Relaxed structures: P-1 In4Sn3O12(100) on C2/m Zn2V2O7(021)

1 cell of In4Sn3O12(100) on 2 of Zn2V2O7(021), with [010] along [100]; the film is strained by +4.9% and +2.2% in the plane and −3.3% along its normal. The learned potential PET-MAD placed the film on the substrate, for up to three pairs of terminations. DFT then relaxed up to 6 Å on each side of the interface, with the rest of the substrate held and the rest of the film rigid, and the same atoms of each slab alone.

The interface (32 In, 180 O, 24 Sn, 24 V and 24 Zn atoms), relaxed in r2SCAN+rVV10:
284
Lattice="6.4481 0 0 2.4052 12.8288 0 0 0 56" pbc="T T F"
O 3.028 5.713 6.92
O 7.455 12.128 6.92
O 0.895 4.731 8.315
O 5.322 11.146 8.315
O 1.679 0.934 8.366
V 2.855 5.232 8.405
O 6.106 7.348 8.366
V 7.282 11.647 8.405
Zn 1.151 2.752 8.73
O 2.959 3.383 8.682
Zn 5.578 9.166 8.73
O 7.385 9.797 8.682
O 4.648 5.158 8.964
O 2.627 11.573 8.964
V 6.18 5.83 9.067
V 4.158 12.244 9.067
Zn 4.196 2.13 9.28
Zn 2.174 8.544 9.28
O 4.431 0.213 9.432
O 2.41 6.627 9.432
O 6.05 2.641 9.885
O 4.029 9.055 9.885
O 6.494 5.936 10.766
O 4.473 12.35 10.766
O 3.971 2.116 11.34
O 1.95 8.53 11.34
Zn 3.96 0.007 11.446
Zn 1.939 6.421 11.446
V 6.175 2.527 11.631
V 4.154 8.942 11.631
O 1.443 2.941 11.809
O 3.246 4.928 11.826
O 5.87 9.356 11.809
O 7.673 11.343 11.826
O 6.143 0.972 12.203
O 4.121 7.386 12.203
V 3.08 3.301 12.278
Zn 5.299 5.775 12.345
V 7.507 9.715 12.278
Zn 3.278 12.19 12.345
O 5.492 3.747 12.67
O 3.47 10.161 12.67
O 2.841 0.041 13.133
O 7.267 6.456 13.133
O 3.224 3.057 13.947
O 7.65 9.471 13.947
O 5.095 5.757 14.419
O 3.073 12.172 14.419
Zn 5.245 3.712 14.729
Zn 3.224 10.127 14.729
V 7.392 6.202 14.81
V 5.371 12.617 14.81
O 6.448 2.147 14.983
O 4.426 8.562 14.983
O 4.644 0.153 15.13
O 2.623 6.567 15.13
O 7.267 4.573 15.278
O 5.246 10.987 15.278
V 6.323 0.518 15.451
Zn 2.022 3.008 15.531
V 4.301 6.932 15.451
Zn 6.448 9.422 15.531
O 2.172 0.963 15.841
O 6.599 7.377 15.841
O 4.043 3.663 16.314
O 2.022 10.078 16.314
O 6.448 0.264 17.127
O 4.426 6.679 17.127
O 1.871 2.965 17.599
O 6.297 9.379 17.599
Zn 2.022 0.92 17.909
Zn 6.448 7.334 17.909
V 4.168 3.409 17.99
V 2.147 9.824 17.99
O 1.202 5.769 18.163
O 5.629 12.183 18.163
O 5.847 3.775 18.311
O 3.825 10.189 18.311
O 4.043 1.78 18.458
O 2.022 8.194 18.458
V 1.077 4.14 18.631
V 5.504 10.554 18.631
Zn 5.245 0.215 18.712
Zn 3.224 6.63 18.712
O 3.375 4.585 19.022
O 7.802 10.999 19.022
O 0.819 0.87 19.494
O 5.246 7.285 19.494
O 1.202 3.886 20.307
O 5.629 10.3 20.307
O 4.957 0.199 20.789
O 2.867 6.592 20.816
Zn 3.14 4.567 21.11
Zn 7.5 11.006 21.134
V 1 0.651 21.154
V 5.38 7.061 21.184
O 4.384 2.971 21.336
O 2.245 9.393 21.39
O 3.239 11.85 21.494
O 5.131 5.423 21.576
O 2.601 1.089 21.667
O 6.987 7.398 21.736
Zn 6.362 3.859 21.84
Zn 4.311 10.217 21.808
V 4.322 1.381 21.891
V 2.287 7.79 21.94
O 6.509 1.758 22.144
O 4.422 8.204 22.089
O 5.922 11.279 22.517
O 1.839 4.393 22.66
O 8.127 11.224 23.5
O 4.505 1.25 23.645
O 2.461 7.616 23.676
O 6.085 3.784 23.893
O 4.184 10.18 23.959
V 6.441 10.773 24.056
Zn 6.4 1.676 24.195
V 1.854 4.155 24.345
O 5.359 6.562 24.421
O 6.47 9.099 24.376
Zn 4.406 8.28 24.535
O 1.166 0.112 24.63
O 3.556 4.372 24.619
V 3.035 11.316 24.56
Zn 7.236 7.359 24.784
V 5.182 4.907 24.885
O 1.572 2.571 25
Zn 3.323 0.861 25.153
O 1.192 5.426 25.268
O 6.131 11.799 25.347
O 2.382 10.717 25.962
O 5.44 4.661 26.49
O 4.36 8.538 26.54
O 3.447 2 26.708
O 7.193 7.603 26.821
O 5.935 1.096 27.008
In 1.461 1.672 27.194
O 2.838 6.029 27.427
Sn 2.622 8.133 27.355
O 4.121 12.33 27.504
In 7.228 5.404 27.567
In 8.505 11.821 27.756
O 0.688 3.4 28.161
O 8.073 9.728 28.22
In 5.795 8.472 28.32
Sn 4.607 1.918 28.36
O 5.731 6.295 28.814
O 6.865 12.676 28.819
O 2.386 1.534 29.222
Sn 3.755 5.744 29.228
O 3.505 7.898 29.166
Sn 4.893 12.2 29.333
O 4.186 3.711 29.354
O 5.306 10.172 29.564
O 1.82 5.189 29.819
O 2.91 11.677 29.863
O 5.885 1.819 30.118
Sn 1.261 3.098 30.074
In 2.394 9.501 30.178
O 6.963 8.257 30.292
In 6.671 6.252 30.963
O 4.433 6.014 31.144
In 7.85 12.667 31.052
O 5.683 12.375 31.162
In 4.61 3.238 31.496
Sn 5.822 9.599 31.539
O 6.581 4.098 31.554
O 2.455 2.673 31.658
O 3.761 9.015 31.684
O 7.701 10.482 31.735
O 4.727 1.285 32.642
O 1.823 6.244 32.588
O 5.798 7.753 32.637
In 2.548 0.701 32.724
Sn 3.711 7.138 32.712
O 2.983 12.64 32.694
O 3.904 4.291 33.166
O 5.171 10.673 33.159
In 1.71 4.104 33.252
In 2.905 10.519 33.319
O 2.527 8.495 33.918
O 1.244 2.106 34.022
Sn 5.925 0.852 34.203
In 7.081 7.253 34.216
O 7.829 11.605 34.53
O 6.692 5.047 34.569
O 4.258 6.555 34.628
O 3.06 0.222 34.763
Sn 4.693 4.506 34.994
Sn 5.866 10.981 35.052
O 5.1 2.439 35.283
O 6.307 8.934 35.419
O 2.733 3.884 35.523
O 3.869 10.441 35.479
Sn 2.227 1.806 35.843
In 3.476 8.234 35.831
O 0.463 0.554 36.025
O 1.585 6.992 36.129
In 1.207 4.97 36.728
In 2.401 11.384 36.795
O 5.39 4.814 36.887
O 6.656 11.191 36.882
In 5.607 1.959 37.321
Sn 6.849 8.349 37.335
O 3.428 1.373 37.404
O 1.131 2.848 37.355
O 4.76 7.738 37.41
O 2.289 9.243 37.462
O 5.723 0.026 38.423
O 2.82 4.985 38.369
O 6.795 6.493 38.418
Sn 4.707 5.879 38.492
O 3.98 11.381 38.475
In 5.95 12.27 38.504
O 4.9 3.032 38.946
O 6.167 9.413 38.94
In 2.706 2.845 39.032
In 3.901 9.26 39.1
O 3.524 7.236 39.699
O 2.24 0.846 39.803
In 1.629 5.994 39.997
Sn 2.879 12.421 39.984
O 2.377 10.345 40.311
O 1.24 3.788 40.35
O 5.254 5.296 40.409
O 6.462 11.791 40.544
Sn 5.69 3.247 40.775
Sn 6.863 9.721 40.833
O 6.096 1.18 41.064
O 7.303 7.675 41.2
O 3.729 2.625 41.304
O 4.865 9.182 41.26
Sn 3.224 0.547 41.624
In 4.472 6.975 41.612
O 3.865 12.124 41.806
O 2.582 5.733 41.91
In 2.204 3.711 42.509
In 3.398 10.124 42.576
O 6.386 3.555 42.668
O 7.653 9.932 42.662
In 0.155 0.7 43.102
O 2.127 1.588 43.136
Sn 1.398 7.09 43.116
O 4.424 0.114 43.185
O 5.757 6.478 43.191
O 3.286 7.984 43.242
O 3.817 3.725 44.15
O 1.34 5.196 44.148
O 4.989 10.123 44.248
O 2.671 11.569 44.157
Sn 5.721 4.611 44.293
In 6.962 11.012 44.307
O 7.122 8.23 44.646
O 5.846 1.859 44.665
In 3.684 1.554 44.792
In 4.906 7.96 44.827
O 4.587 5.951 45.558
In 2.692 4.737 45.717
Sn 3.906 11.187 45.727
O 5.664 12.389 45.674
O 2.162 2.564 45.993
O 3.316 9.121 46.027
O 6.185 4.045 46.255
O 7.338 10.534 46.39
Sn 6.593 2.037 46.506
Sn 7.781 8.535 46.549
O 1.871 6.504 46.579
O 2.97 12.787 46.554
O 4.649 1.441 47.047
O 5.846 7.958 46.972
In 5.606 5.723 47.558
Sn 6.659 12.155 47.568
O 4.673 10.845 47.733
O 3.341 4.439 47.84
In 2.938 2.37 48.026
In 4.203 8.795 48.03
O 0.856 2.025 48.397
O 2.124 8.385 48.439
Sn 2.334 6.235 48.531
In 3.401 12.657 48.634
O 2.983 0.38 48.818
O 4.23 6.81 48.857
O 8.019 11.889 48.979
O 7.055 5.547 49.052

The strained slab of P-1 In4Sn3O12(100) alone (32 In, 96 O and 24 Sn atoms), relaxed in r2SCAN+rVV10:
152
Lattice="6.4481 0 0 2.4052 12.8288 0 0 0 35.84" pbc="T T F"
O 4.502 8.642 6.788
O 3.553 2.339 6.864
O 6.183 1.016 7.027
O 7.325 7.417 7.006
In 1.729 1.556 7.204
Sn 2.766 7.985 7.315
O 2.992 5.84 7.392
O 4.26 12.193 7.447
In 7.367 5.414 7.801
In 8.627 11.85 7.821
O 8.228 9.787 8
O 6.911 3.374 8.103
Sn 4.907 2.051 8.278
In 5.932 8.467 8.298
O 6.916 12.777 8.796
O 5.715 6.238 8.855
O 2.145 1.428 9.279
Sn 3.777 5.679 9.282
O 3.256 7.722 9.255
Sn 4.971 12.18 9.333
O 4.208 3.679 9.445
O 5.371 10.166 9.579
O 1.8 5.091 9.8
O 2.952 11.648 9.862
Sn 1.205 3.029 10.102
In 2.4 9.476 10.121
O 5.904 1.818 10.166
O 6.97 8.249 10.271
In 6.658 6.248 11.007
In 7.876 12.657 11.052
O 4.443 5.997 11.186
O 5.725 12.367 11.172
In 4.605 3.209 11.528
Sn 5.83 9.6 11.541
O 6.581 4.095 11.582
O 2.447 2.655 11.669
O 3.771 9.011 11.667
O 7.725 10.46 11.709
O 4.734 1.28 12.646
O 1.83 6.238 12.592
O 5.805 7.747 12.641
In 2.555 0.695 12.728
Sn 3.717 7.133 12.716
O 2.99 12.635 12.698
O 3.91 4.285 13.17
O 5.178 10.667 13.164
In 1.716 4.099 13.256
In 2.911 10.514 13.324
O 2.534 8.489 13.922
O 1.25 2.1 14.027
Sn 5.932 0.846 14.208
In 7.087 7.248 14.22
O 7.835 11.599 14.534
O 6.698 5.042 14.573
O 4.264 6.549 14.632
O 3.067 0.216 14.768
Sn 4.7 4.501 14.998
Sn 5.873 10.975 15.056
O 5.106 2.433 15.287
O 6.314 8.929 15.423
O 2.739 3.879 15.527
O 3.875 10.435 15.483
Sn 2.234 1.8 15.847
In 3.482 8.229 15.835
O 0.47 0.549 16.029
O 1.592 6.987 16.133
In 1.214 4.964 16.732
In 2.408 11.378 16.8
O 5.396 4.808 16.892
O 6.663 11.186 16.886
In 5.613 1.954 17.325
Sn 6.856 8.344 17.339
O 3.434 1.368 17.408
O 1.137 2.842 17.359
O 4.767 7.732 17.414
O 2.296 9.238 17.466
O 5.73 0.02 18.427
O 2.827 4.979 18.373
O 6.802 6.488 18.422
Sn 4.714 5.873 18.497
O 3.986 11.376 18.479
In 5.957 12.264 18.509
O 6.174 9.408 18.944
In 2.713 2.839 19.036
O 4.907 3.026 18.95
In 3.908 9.255 19.104
O 3.53 7.23 19.703
O 2.247 0.841 19.807
In 1.636 5.989 20.001
Sn 2.886 12.416 19.988
O 2.384 10.34 20.315
O 1.247 3.782 20.354
O 5.261 5.29 20.413
O 6.468 11.786 20.548
Sn 5.696 3.242 20.779
Sn 6.87 9.716 20.837
O 6.103 1.174 21.068
O 7.31 7.669 21.204
O 3.736 2.619 21.308
O 4.872 9.176 21.264
Sn 3.23 0.541 21.628
In 4.479 6.969 21.616
O 3.872 12.118 21.81
O 2.588 5.727 21.914
In 2.21 3.705 22.513
In 3.405 10.119 22.581
O 6.393 3.549 22.672
O 7.659 9.926 22.666
In 0.162 0.694 23.106
O 2.134 1.583 23.14
Sn 1.404 7.084 23.12
O 4.431 0.108 23.189
O 5.763 6.473 23.195
O 3.292 7.978 23.247
O 3.823 3.72 24.154
O 1.346 5.191 24.152
O 2.678 11.563 24.162
Sn 5.728 4.606 24.297
O 4.995 10.117 24.253
In 6.968 11.007 24.311
O 7.129 8.224 24.65
O 5.853 1.853 24.669
In 3.691 1.549 24.797
In 4.913 7.955 24.831
O 4.594 5.946 25.562
In 2.699 4.732 25.721
Sn 3.913 11.182 25.732
O 5.671 12.384 25.678
O 2.169 2.558 25.997
O 3.323 9.115 26.031
O 6.191 4.039 26.259
O 7.345 10.528 26.395
Sn 6.6 2.031 26.51
O 1.878 6.498 26.583
Sn 7.788 8.529 26.553
O 2.977 12.782 26.558
O 5.853 7.953 26.976
O 4.656 1.435 27.052
In 5.613 5.717 27.562
Sn 6.666 12.149 27.572
O 4.68 10.839 27.737
O 3.348 4.434 27.844
In 2.945 2.365 28.03
In 4.21 8.79 28.034
O 0.863 2.019 28.401
O 2.13 8.379 28.444
Sn 2.341 6.23 28.535
In 3.407 12.652 28.638
O 2.99 0.374 28.822
O 4.236 6.804 28.861
O 8.026 11.884 28.984
O 7.062 5.541 29.056
